Relaxed structures: P6222 CrSi2(10-10) on Fm-3m Xe(110)

1 cell of CrSi2(10-10) on 1 of Xe(110), with [1-210] along [1-10]; the film is strained by −0.8% and −3.0% in the plane and +1.2% along its normal. The learned potential PET-MAD placed the film on the substrate, for up to three pairs of terminations. DFT then relaxed up to 6 Å on each side of the interface, with the rest of the substrate held and the rest of the film rigid, and the same atoms of each slab alone.

The interface (18 Cr, 36 Si and 9 Xe atoms), relaxed in r2SCAN+rVV10:
63
Lattice="4.3282 0 0 0 6.1209 0 0 0 56" pbc="T T F"
Xe 4.308 0.002 6.562
Xe 2.14 3.061 8.819
Xe 4.302 6.117 11.03
Xe 2.164 3.061 13.252
Xe 0 0 15.416
Xe 2.164 3.061 17.58
Xe 4.274 6.099 19.837
Xe 1.989 3.011 22.105
Xe 3.984 6.033 24.163
Cr 3.771 0.909 26.769
Si 0.543 2.893 27.163
Si 1.625 0.834 27.71
Si 3.676 4.953 27.794
Cr 2.672 2.917 28.568
Si 3.789 0.844 29.126
Si 1.598 4.956 29.181
Si 0.53 2.901 29.716
Cr 1.626 0.866 30.424
Cr 3.782 4.946 30.444
Si 2.696 2.907 31.05
Si 3.785 0.868 31.685
Si 1.619 4.94 31.69
Cr 0.536 2.897 32.342
Si 1.618 0.859 32.969
Si 3.782 4.943 32.969
Si 2.699 2.899 33.592
Cr 3.784 0.861 34.236
Cr 1.618 4.939 34.238
Si 0.535 2.901 34.879
Si 1.619 0.858 35.506
Si 3.781 4.945 35.506
Cr 2.7 2.901 36.146
Si 3.782 0.859 36.791
Si 1.618 4.943 36.791
Si 0.535 2.899 37.414
Cr 1.619 0.861 38.058
Cr 3.782 4.939 38.06
Si 2.699 2.901 38.701
Si 3.783 0.858 39.328
Si 1.617 4.945 39.328
Cr 0.536 2.901 39.968
Si 1.618 0.859 40.613
Si 3.782 4.943 40.613
Si 2.699 2.899 41.236
Cr 3.784 0.861 41.88
Cr 1.618 4.939 41.882
Si 0.535 2.901 42.523
Si 1.619 0.858 43.15
Si 3.781 4.945 43.15
Cr 2.7 2.901 43.79
Si 3.789 0.864 44.419
Si 1.619 4.932 44.463
Si 0.525 2.9 45.079
Cr 1.617 0.862 45.636
Cr 3.792 4.942 45.671
Si 2.677 2.915 46.424
Si 3.788 0.842 46.906
Si 1.653 5.04 47.06
Cr 0.516 2.881 47.578
Si 3.818 4.987 48.447
Si 1.296 0.918 48.599
Si 2.7 2.903 48.962
Cr 1.637 4.931 49.377

The strained slab of P6222 CrSi2(10-10) alone (18 Cr and 36 Si atoms), relaxed in r2SCAN+rVV10:
54
Lattice="4.3282 0 0 0 6.1209 0 0 0 35.84" pbc="T T F"
Cr 3.721 0.926 6.633
Si 0.492 2.91 7.025
Si 1.577 0.859 7.567
Si 3.615 4.965 7.633
Cr 2.62 2.937 8.426
Si 3.745 0.861 8.978
Si 1.547 4.973 9.038
Si 0.478 2.921 9.574
Cr 1.578 0.885 10.276
Cr 3.735 4.965 10.299
Si 2.648 2.927 10.906
Si 3.739 0.888 11.538
Si 1.572 4.961 11.546
Cr 0.489 2.917 12.197
Si 1.572 0.88 12.824
Si 3.736 4.964 12.824
Si 2.653 2.921 13.448
Cr 3.737 0.882 14.092
Cr 1.572 4.96 14.093
Si 0.489 2.922 14.735
Si 1.573 0.879 15.361
Si 3.735 4.966 15.362
Cr 2.654 2.922 16.002
Si 3.736 0.88 16.646
Si 1.572 4.964 16.646
Si 0.489 2.921 17.27
Cr 1.573 0.882 17.914
Cr 3.736 4.96 17.915
Si 2.653 2.922 18.557
Si 3.737 0.879 19.183
Si 1.571 4.966 19.184
Cr 0.49 2.922 19.824
Si 1.572 0.88 20.468
Si 3.736 4.964 20.468
Si 2.653 2.921 21.092
Cr 3.737 0.882 21.736
Cr 1.572 4.96 21.737
Si 0.489 2.922 22.379
Si 1.573 0.879 23.005
Si 3.735 4.966 23.006
Cr 2.654 2.922 23.646
Si 3.742 0.886 24.274
Si 1.573 4.953 24.319
Si 0.478 2.921 24.935
Cr 1.57 0.883 25.491
Cr 3.746 4.963 25.527
Si 2.631 2.937 26.28
Si 3.742 0.864 26.761
Si 1.607 5.061 26.915
Cr 0.47 2.902 27.434
Si 3.772 5.008 28.302
Si 1.25 0.94 28.455
Si 2.653 2.925 28.817
Cr 1.59 4.953 29.232
